Relaxed structures from a DFT study of SiHN(C(CH3)(NCH(CH3)2))(CH(CH3)2) adsorbed on Si-terminated CoSi2(111)

They can include metastable forms and reference structures, such as a clean host or a free molecule. Learned potentials proposed many of the starting structures, and made any amorphous part.

A slab (C8Co48H18N2Si97), relaxed in rev-vdW-DF2 with the first 72 atoms held:
173
Lattice="13.1029 0 0 -6.5515 11.3475 0 0 0 30" pbc="T T F"
Si 4.368 0 6
Si 10.919 0 6
Si 1.092 1.891 6
Si 7.643 1.891 6
Si -2.184 3.783 6
Si 4.368 3.783 6
Si 1.092 5.674 6
Si 7.643 5.674 6
Si -2.184 7.565 6
Si 4.368 7.565 6
Si -5.46 9.456 6
Si 1.092 9.456 6
Co 2.184 0 6.772
Co 8.735 0 6.772
Co -1.092 1.891 6.772
Co 5.46 1.891 6.772
Co 2.184 3.783 6.772
Co 8.735 3.783 6.772
Co -1.092 5.674 6.772
Co 5.459 5.674 6.772
Co -4.368 7.565 6.772
Co 2.184 7.565 6.772
Co -1.092 9.456 6.772
Co 5.459 9.456 6.772
Si 0 0 7.544
Si 6.551 0 7.544
Si 3.276 1.891 7.544
Si 9.827 1.891 7.544
Si 0 3.783 7.544
Si 6.551 3.783 7.544
Si -3.276 5.674 7.544
Si 3.276 5.674 7.544
Si 0 7.565 7.544
Si 6.551 7.565 7.544
Si -3.276 9.456 7.544
Si 3.276 9.456 7.544
Si 2.184 0 9.088
Si 8.735 0 9.088
Si -1.092 1.891 9.088
Si 5.46 1.891 9.088
Si 2.184 3.783 9.088
Si 8.735 3.783 9.088
Si -1.092 5.674 9.088
Si 5.459 5.674 9.088
Si -4.368 7.565 9.088
Si 2.184 7.565 9.088
Si -1.092 9.456 9.088
Si 5.459 9.456 9.088
Co 0 0 9.861
Co 6.551 0 9.861
Co 3.276 1.891 9.861
Co 9.827 1.891 9.861
Co 0 3.783 9.861
Co 6.551 3.783 9.861
Co -3.276 5.674 9.861
Co 3.276 5.674 9.861
Co 0 7.565 9.861
Co 6.551 7.565 9.861
Co -3.276 9.456 9.861
Co 3.276 9.456 9.861
Si 4.368 0 10.633
Si 10.919 0 10.633
Si 1.092 1.891 10.633
Si 7.643 1.891 10.633
Si -2.184 3.783 10.633
Si 4.368 3.783 10.633
Si 1.092 5.674 10.633
Si 7.643 5.674 10.633
Si -2.184 7.565 10.633
Si 4.368 7.565 10.633
Si -5.46 9.456 10.633
Si 1.092 9.456 10.633
Si -0.002 0.001 12.171
Si 6.553 0.002 12.182
Si 3.263 1.89 12.187
Si 9.832 1.89 12.185
Si -0.005 3.774 12.182
Si 6.544 3.78 12.185
Si 3.268 5.669 12.182
Si 9.827 5.668 12.186
Si 0.002 7.569 12.186
Si 6.551 7.561 12.183
Si -3.278 9.455 12.182
Si 3.288 9.473 12.189
Co 4.37 0 12.928
Co 7.646 1.89 12.934
Co 4.355 3.781 12.937
Co 10.918 3.777 12.947
Co 1.086 5.666 12.94
Co 7.641 5.67 12.942
Co -2.186 7.565 12.936
Co 4.364 7.559 12.927
Co 1.101 9.465 12.935
Co 7.64 9.454 12.939
Co 10.934 0.018 12.969
Co 1.08 1.887 12.953
Si 8.745 0.008 13.729
Si 5.454 1.893 13.709
Si 2.171 3.777 13.73
Si 8.735 3.777 13.722
Si -1.091 5.67 13.714
Si 5.453 5.669 13.719
Si 2.185 7.568 13.705
Si 8.738 7.553 13.714
Si 5.457 9.45 13.701
Si -1.088 9.458 13.71
Si -4.367 11.344 13.696
Si -1.086 1.907 13.773
Si 4.374 -0.001 15.239
Si 7.628 1.896 15.241
Si 4.346 3.784 15.249
Si -2.184 7.577 15.248
Si 4.368 7.553 15.239
Si 7.658 9.419 15.236
Si 1.105 9.482 15.246
Si 10.961 0.047 15.29
Si 1.071 1.881 15.271
Si -2.182 3.807 15.266
Si 1.087 5.676 15.262
Si 7.626 5.671 15.256
Co 8.759 0.019 16.036
Co 5.452 1.894 16.011
Co 2.141 3.779 16.037
Co 8.722 3.785 16.024
Co -1.092 5.682 16.017
Co 5.441 5.655 16.028
Co 2.192 7.573 15.999
Co 8.737 7.558 16.027
Co 5.453 9.442 15.988
Co -1.082 9.47 16.013
Co -4.367 11.328 15.982
Co -1.076 2.008 16.171
Si 3.267 1.896 16.632
Si 0.016 7.591 16.637
Si 6.56 0.013 16.708
Si 9.792 1.919 16.69
Si 6.545 3.773 16.717
Si 3.256 5.674 16.704
Si 9.822 5.67 16.681
Si 6.541 7.549 16.682
Si -3.264 9.454 16.686
Si 3.27 9.455 16.676
Si 6.594 11.229 16.722
Si 0.009 3.9 16.997
Si -0.654 1.446 18.266
H -0.968 5.847 18.558
N 0.092 4.152 18.912
H 1.751 0.223 18.985
H 11.445 1.153 19.343
N 0.785 1.996 19.273
H 1.403 6.486 19.299
H 3.47 2.127 19.398
C -0.493 5.41 19.453
C 0.731 3.268 19.693
C 1.683 0.934 19.826
C 0.508 6.465 19.938
H 0.034 7.457 19.863
H 3.777 0.496 20.009
H -2.381 4.465 19.957
C 3.121 1.373 20.119
C -1.634 5.122 20.428
H -2.134 6.067 20.69
H 6.607 11.126 20.712
H 2.333 4.193 20.77
C 1.036 0.187 20.995
C 1.378 3.687 20.981
H 0.823 6.332 20.983
H 3.263 1.766 21.134
H -4.871 10.692 21.287
H -1.301 4.649 21.364
H 0.743 4.396 21.517
H 1.564 2.832 21.633
H 0.898 0.832 21.876

A slab (C8Co48H18N2Si97), relaxed in rev-vdW-DF2 with the first 72 atoms held:
173
Lattice="13.1029 0 0 -6.5515 11.3475 0 0 0 30" pbc="T T F"
Si 4.368 0 6
Si 10.919 0 6
Si 1.092 1.891 6
Si 7.643 1.891 6
Si -2.184 3.783 6
Si 4.368 3.783 6
Si 1.092 5.674 6
Si 7.643 5.674 6
Si -2.184 7.565 6
Si 4.368 7.565 6
Si -5.46 9.456 6
Si 1.092 9.456 6
Co 2.184 0 6.772
Co 8.735 0 6.772
Co -1.092 1.891 6.772
Co 5.46 1.891 6.772
Co 2.184 3.783 6.772
Co 8.735 3.783 6.772
Co -1.092 5.674 6.772
Co 5.459 5.674 6.772
Co -4.368 7.565 6.772
Co 2.184 7.565 6.772
Co -1.092 9.456 6.772
Co 5.459 9.456 6.772
Si 0 0 7.544
Si 6.551 0 7.544
Si 3.276 1.891 7.544
Si 9.827 1.891 7.544
Si 0 3.783 7.544
Si 6.551 3.783 7.544
Si -3.276 5.674 7.544
Si 3.276 5.674 7.544
Si 0 7.565 7.544
Si 6.551 7.565 7.544
Si -3.276 9.456 7.544
Si 3.276 9.456 7.544
Si 2.184 0 9.088
Si 8.735 0 9.088
Si -1.092 1.891 9.088
Si 5.46 1.891 9.088
Si 2.184 3.783 9.088
Si 8.735 3.783 9.088
Si -1.092 5.674 9.088
Si 5.459 5.674 9.088
Si -4.368 7.565 9.088
Si 2.184 7.565 9.088
Si -1.092 9.456 9.088
Si 5.459 9.456 9.088
Co 0 0 9.861
Co 6.551 0 9.861
Co 3.276 1.891 9.861
Co 9.827 1.891 9.861
Co 0 3.783 9.861
Co 6.551 3.783 9.861
Co -3.276 5.674 9.861
Co 3.276 5.674 9.861
Co 0 7.565 9.861
Co 6.551 7.565 9.861
Co -3.276 9.456 9.861
Co 3.276 9.456 9.861
Si 4.368 0 10.633
Si 10.919 0 10.633
Si 1.092 1.891 10.633
Si 7.643 1.891 10.633
Si -2.184 3.783 10.633
Si 4.368 3.783 10.633
Si 1.092 5.674 10.633
Si 7.643 5.674 10.633
Si -2.184 7.565 10.633
Si 4.368 7.565 10.633
Si -5.46 9.456 10.633
Si 1.092 9.456 10.633
Si 0.003 0.003 12.181
Si 6.549 0.004 12.171
Si 3.278 1.892 12.185
Si 9.812 1.893 12.187
Si -0.011 3.781 12.186
Si 6.545 3.774 12.182
Si 3.276 5.666 12.185
Si 9.82 5.67 12.182
Si 0 7.561 12.182
Si 6.554 7.567 12.186
Si -3.263 9.475 12.189
Si 3.276 9.455 12.182
Co 10.923 0.003 12.926
Co 1.092 1.891 12.934
Co 4.367 3.776 12.948
Co 10.902 3.781 12.94
Co 1.088 5.67 12.941
Co 7.639 5.664 12.94
Co -2.186 7.561 12.926
Co 4.366 7.563 12.937
Co -5.45 9.466 12.933
Co 1.089 9.455 12.937
Co 4.382 0.021 12.969
Co 7.63 1.89 12.957
Si 2.192 0.01 13.726
Si 12.004 1.896 13.713
Si 2.182 3.778 13.721
Si 8.72 3.777 13.743
Si -1.1 5.669 13.718
Si 5.461 5.667 13.716
Si -4.367 7.568 13.7
Si 2.187 7.553 13.711
Si -1.094 9.451 13.697
Si 5.463 9.459 13.705
Si 2.186 11.346 13.69
Si 5.466 1.909 13.781
Si 10.927 0.003 15.238
Si 1.07 1.897 15.241
Si -2.181 7.557 15.238
Si 4.368 7.572 15.247
Si 1.108 9.418 15.233
Si -5.445 9.483 15.243
Si 4.404 0.045 15.285
Si 7.62 1.887 15.278
Si 4.367 3.806 15.267
Si 10.892 3.785 15.253
Si 1.073 5.672 15.255
Si 7.641 5.673 15.263
Co 2.204 0.021 16.035
Co 11.999 1.896 16.019
Co 2.167 3.786 16.024
Co -1.113 5.657 16.026
Co 5.464 5.675 16.02
Co -4.358 7.574 15.991
Co 2.185 7.556 16.025
Co -1.094 9.449 15.983
Co 5.47 9.47 16.007
Co 2.191 11.332 15.97
Co 8.686 3.779 16.06
Co 5.467 2.007 16.186
Si 6.568 7.591 16.622
Si 0.006 0.012 16.707
Si 3.231 1.923 16.691
Si 9.818 1.902 16.655
Si -0.01 3.777 16.716
Si 3.27 5.668 16.68
Si 9.808 5.677 16.706
Si -0.012 7.551 16.682
Si -3.28 9.454 16.673
Si 3.288 9.452 16.671
Si 0.059 11.249 16.694
Si 6.551 3.879 17.018
Si 5.718 1.332 18.275
H 5.568 5.838 18.532
N 6.585 4.128 18.921
H 9.115 0.145 19.012
H 4.648 0.777 19.164
H 8.057 6.371 19.244
C 6.077 5.441 19.427
N 6.946 1.901 19.512
H 0.312 10.384 19.545
H 6.727 7.495 19.558
H 9.632 1.626 19.842
C 7.064 3.216 19.779
C 7.123 6.498 19.81
C 9.082 0.682 19.971
H 4.212 4.56 20.116
C 7.633 0.906 20.404
C 4.989 5.248 20.482
C 0.339 10.921 20.505
H 9.605 0.075 20.725
H 4.511 6.218 20.686
H 7.353 6.515 20.887
H -0.69 11.043 20.867
C 7.754 3.639 21.049
H 8.775 3.231 21.066
H 7.83 4.721 21.114
H 0.882 10.289 21.223
H 7.627 1.338 21.415
H 5.381 4.863 21.436
H 7.231 3.262 21.94

A slab (C8Co48H18N2Si97), relaxed in rev-vdW-DF2 with the first 72 atoms held:
173
Lattice="13.1029 0 0 -6.5515 11.3475 0 0 0 30" pbc="T T F"
Si 4.368 0 6
Si 10.919 0 6
Si 1.092 1.891 6
Si 7.643 1.891 6
Si -2.184 3.783 6
Si 4.368 3.783 6
Si 1.092 5.674 6
Si 7.643 5.674 6
Si -2.184 7.565 6
Si 4.368 7.565 6
Si -5.46 9.456 6
Si 1.092 9.456 6
Co 2.184 0 6.772
Co 8.735 0 6.772
Co -1.092 1.891 6.772
Co 5.46 1.891 6.772
Co 2.184 3.783 6.772
Co 8.735 3.783 6.772
Co -1.092 5.674 6.772
Co 5.459 5.674 6.772
Co -4.368 7.565 6.772
Co 2.184 7.565 6.772
Co -1.092 9.456 6.772
Co 5.459 9.456 6.772
Si 0 0 7.544
Si 6.551 0 7.544
Si 3.276 1.891 7.544
Si 9.827 1.891 7.544
Si 0 3.783 7.544
Si 6.551 3.783 7.544
Si -3.276 5.674 7.544
Si 3.276 5.674 7.544
Si 0 7.565 7.544
Si 6.551 7.565 7.544
Si -3.276 9.456 7.544
Si 3.276 9.456 7.544
Si 2.184 0 9.088
Si 8.735 0 9.088
Si -1.092 1.891 9.088
Si 5.46 1.891 9.088
Si 2.184 3.783 9.088
Si 8.735 3.783 9.088
Si -1.092 5.674 9.088
Si 5.459 5.674 9.088
Si -4.368 7.565 9.088
Si 2.184 7.565 9.088
Si -1.092 9.456 9.088
Si 5.459 9.456 9.088
Co 0 0 9.861
Co 6.551 0 9.861
Co 3.276 1.891 9.861
Co 9.827 1.891 9.861
Co 0 3.783 9.861
Co 6.551 3.783 9.861
Co -3.276 5.674 9.861
Co 3.276 5.674 9.861
Co 0 7.565 9.861
Co 6.551 7.565 9.861
Co -3.276 9.456 9.861
Co 3.276 9.456 9.861
Si 4.368 0 10.633
Si 10.919 0 10.633
Si 1.092 1.891 10.633
Si 7.643 1.891 10.633
Si -2.184 3.783 10.633
Si 4.368 3.783 10.633
Si 1.092 5.674 10.633
Si 7.643 5.674 10.633
Si -2.184 7.565 10.633
Si 4.368 7.565 10.633
Si -5.46 9.456 10.633
Si 1.092 9.456 10.633
Si 0.002 0.002 12.186
Si 3.287 1.908 12.189
Si 9.825 1.891 12.182
Si 0.002 3.784 12.182
Si 6.548 3.786 12.171
Si 3.279 5.673 12.185
Si 9.812 5.674 12.187
Si -0.009 7.563 12.185
Si 6.545 7.556 12.181
Si 3.276 9.449 12.185
Si -3.283 9.452 12.182
Si -0.001 11.343 12.182
Co 10.916 0 12.935
Co 1.101 1.9 12.935
Co 7.639 1.89 12.938
Co -2.181 3.785 12.928
Co 1.092 5.673 12.934
Co -2.198 7.563 12.938
Co 4.367 7.558 12.949
Co 7.638 9.447 12.941
Co 1.089 9.452 12.941
Co -2.188 11.342 12.928
Co 4.382 3.801 12.968
Co 7.63 5.67 12.957
Si 2.184 0.002 13.705
Si -1.089 1.894 13.707
Si 5.457 1.885 13.7
Si 2.192 3.791 13.727
Si 8.736 3.78 13.693
Si -1.098 5.677 13.713
Si 2.182 7.56 13.721
Si 8.721 7.559 13.732
Si -1.1 9.451 13.718
Si 5.46 9.451 13.71
Si 2.186 11.336 13.711
Si 5.465 5.689 13.778
Si 10.917 0.012 15.244
Si 1.105 1.916 15.245
Si 7.656 1.855 15.233
Si -2.179 3.786 15.239
Si 1.071 5.679 15.24
Si -2.183 11.337 15.24
Si 4.404 3.823 15.285
Si 7.619 5.666 15.28
Si -2.205 7.565 15.25
Si 4.368 7.587 15.268
Si 1.072 9.454 15.254
Si 7.639 9.455 15.265
Co 2.191 0.008 15.998
Co -1.083 1.906 16.01
Co 5.456 1.88 15.988
Co 2.204 3.802 16.036
Co 8.738 3.764 15.975
Co -1.102 5.675 16.019
Co 2.167 7.568 16.023
Co 8.695 7.559 16.039
Co -1.112 9.439 16.026
Co 5.457 9.467 16.009
Co 2.182 11.339 16.023
Co 5.466 5.781 16.18
Si 0.013 0.026 16.633
Si 3.271 1.89 16.677
Si 9.839 1.884 16.669
Si 6.605 3.678 16.714
Si 0.008 3.794 16.709
Si 3.231 5.704 16.687
Si 9.818 5.683 16.654
Si -0.01 7.558 16.716
Si -3.294 9.457 16.703
Si 3.268 9.452 16.677
Si -0.013 11.332 16.683
Si 6.544 7.667 16.973
Si 5.723 5.141 18.278
H 5.55 9.601 18.558
N 6.628 7.903 18.844
H 8.955 3.698 19.007
H 4.655 4.641 19.2
H -5.163 10.304 19.242
C 6.074 9.165 19.426
N 6.997 5.698 19.488
H 6.629 2.879 19.734
H 9.68 5.15 19.716
C 7.221 7.007 19.66
C 9.031 4.289 19.932
C 7.061 10.238 19.901
H 6.553 11.214 19.856
H 4.246 8.162 20.048
C 7.643 4.704 20.414
H -4.496 8.427 20.443
C 5.005 8.839 20.468
C 6.767 3.473 20.65
H 9.518 3.669 20.7
C 8.153 7.482 20.745
H 4.499 9.767 20.777
H 8.959 6.763 20.92
H -5.709 10.091 20.938
H 5.78 3.737 21.05
H 7.277 2.835 21.386
H 7.73 5.211 21.387
H 5.429 8.374 21.373
H 7.624 7.636 21.7

A slab (C8Co48H18N2Si97), relaxed in rev-vdW-DF2 with the first 72 atoms held:
173
Lattice="13.1029 0 0 -6.5515 11.3475 0 0 0 30" pbc="T T F"
Si 4.368 0 6
Si 10.919 0 6
Si 1.092 1.891 6
Si 7.643 1.891 6
Si -2.184 3.783 6
Si 4.368 3.783 6
Si 1.092 5.674 6
Si 7.643 5.674 6
Si -2.184 7.565 6
Si 4.368 7.565 6
Si -5.46 9.456 6
Si 1.092 9.456 6
Co 2.184 0 6.772
Co 8.735 0 6.772
Co -1.092 1.891 6.772
Co 5.46 1.891 6.772
Co 2.184 3.783 6.772
Co 8.735 3.783 6.772
Co -1.092 5.674 6.772
Co 5.459 5.674 6.772
Co -4.368 7.565 6.772
Co 2.184 7.565 6.772
Co -1.092 9.456 6.772
Co 5.459 9.456 6.772
Si 0 0 7.544
Si 6.551 0 7.544
Si 3.276 1.891 7.544
Si 9.827 1.891 7.544
Si 0 3.783 7.544
Si 6.551 3.783 7.544
Si -3.276 5.674 7.544
Si 3.276 5.674 7.544
Si 0 7.565 7.544
Si 6.551 7.565 7.544
Si -3.276 9.456 7.544
Si 3.276 9.456 7.544
Si 2.184 0 9.088
Si 8.735 0 9.088
Si -1.092 1.891 9.088
Si 5.46 1.891 9.088
Si 2.184 3.783 9.088
Si 8.735 3.783 9.088
Si -1.092 5.674 9.088
Si 5.459 5.674 9.088
Si -4.368 7.565 9.088
Si 2.184 7.565 9.088
Si -1.092 9.456 9.088
Si 5.459 9.456 9.088
Co 0 0 9.861
Co 6.551 0 9.861
Co 3.276 1.891 9.861
Co 9.827 1.891 9.861
Co 0 3.783 9.861
Co 6.551 3.783 9.861
Co -3.276 5.674 9.861
Co 3.276 5.674 9.861
Co 0 7.565 9.861
Co 6.551 7.565 9.861
Co -3.276 9.456 9.861
Co 3.276 9.456 9.861
Si 4.368 0 10.633
Si 10.919 0 10.633
Si 1.092 1.891 10.633
Si 7.643 1.891 10.633
Si -2.184 3.783 10.633
Si 4.368 3.783 10.633
Si 1.092 5.674 10.633
Si 7.643 5.674 10.633
Si -2.184 7.565 10.633
Si 4.368 7.565 10.633
Si -5.46 9.456 10.633
Si 1.092 9.456 10.633
Si 6.546 0.001 12.186
Si 13.096 0 12.188
Si 3.283 1.888 12.183
Si 9.805 1.893 12.189
Si 0.009 3.777 12.184
Si 6.547 3.78 12.171
Si -3.272 5.676 12.181
Si 3.281 5.657 12.187
Si 0.005 7.555 12.186
Si 6.548 7.564 12.181
Si -3.272 9.459 12.185
Si 3.266 9.456 12.181
Co 10.903 0.003 12.932
Co 1.101 1.889 12.943
Co -2.177 3.783 12.926
Co 1.101 5.66 12.941
Co 7.645 5.674 12.938
Co -2.18 7.564 12.942
Co 4.358 7.566 12.925
Co 1.087 9.456 12.937
Co 7.643 9.454 12.935
Co 4.371 0.001 12.952
Co 7.617 1.893 12.963
Co 4.376 3.77 12.957
Si 2.186 0.001 13.714
Si 8.72 0.002 13.724
Si 12.008 1.889 13.698
Si 2.196 3.771 13.739
Si 8.74 3.784 13.69
Si -1.084 5.67 13.717
Si 5.458 5.676 13.688
Si -4.359 7.574 13.713
Si 2.181 7.557 13.717
Si -1.091 9.456 13.727
Si 5.452 9.457 13.703
Si 5.44 1.886 13.78
Si 10.89 -0.001 15.241
Si -2.173 3.792 15.238
Si 7.667 5.708 15.233
Si 4.358 7.569 15.237
Si 1.097 9.434 15.243
Si 7.636 9.45 15.244
Si 1.099 1.893 15.268
Si 7.593 1.898 15.277
Si 4.379 3.763 15.28
Si 1.108 5.657 15.256
Si -2.174 7.553 15.255
Si -2.203 11.335 15.272
Co 8.707 0.006 16.034
Co 11.998 1.894 15.988
Co 8.744 3.785 15.974
Co -1.07 5.668 16.023
Co 5.465 5.688 15.967
Co -4.363 7.569 16.027
Co 2.186 7.553 16.027
Co -1.089 9.44 16.031
Co 5.439 9.456 16.003
Co -4.377 11.343 16.013
Co 2.208 3.753 16.05
Co 5.367 1.834 16.184
Si 6.52 11.343 16.618
Si 9.829 1.89 16.664
Si 0.004 3.769 16.696
Si 6.603 3.878 16.668
Si -3.258 5.669 16.681
Si 3.282 5.663 16.685
Si 0.009 7.56 16.719
Si 6.544 7.579 16.67
Si -3.272 9.453 16.684
Si 3.262 9.456 16.705
Si -0.003 11.29 16.699
Si 3.196 1.84 16.979
Si 5.856 2.386 18.269
H 2 0.027 18.55
N 2.944 1.796 18.857
H 5.882 5.662 19.099
H 6.934 1.845 19.16
H 0.239 1.908 19.156
C 2.066 0.715 19.411
N 4.735 3.158 19.496
H -0.027 0.207 19.564
H 7.24 4.608 19.564
C 3.492 2.689 19.7
C 0.618 1.078 19.769
C 6.321 5.092 19.928
H -2.775 10.964 20.187
C 5.326 4.096 20.513
C -3.768 11.3 20.523
H 2.451 4.288 20.614
H 6.606 5.797 20.724
H 0.483 1.324 20.834
C 2.683 3.233 20.846
H -4.355 10.407 20.789
H 1.734 2.712 20.941
H 4.493 4.691 20.909
H 6.854 2.759 21.3
H 2.904 0.556 21.437
C 5.96 3.292 21.655
H 3.21 3.207 21.807
H 5.268 2.549 22.075
H 6.269 3.973 22.461
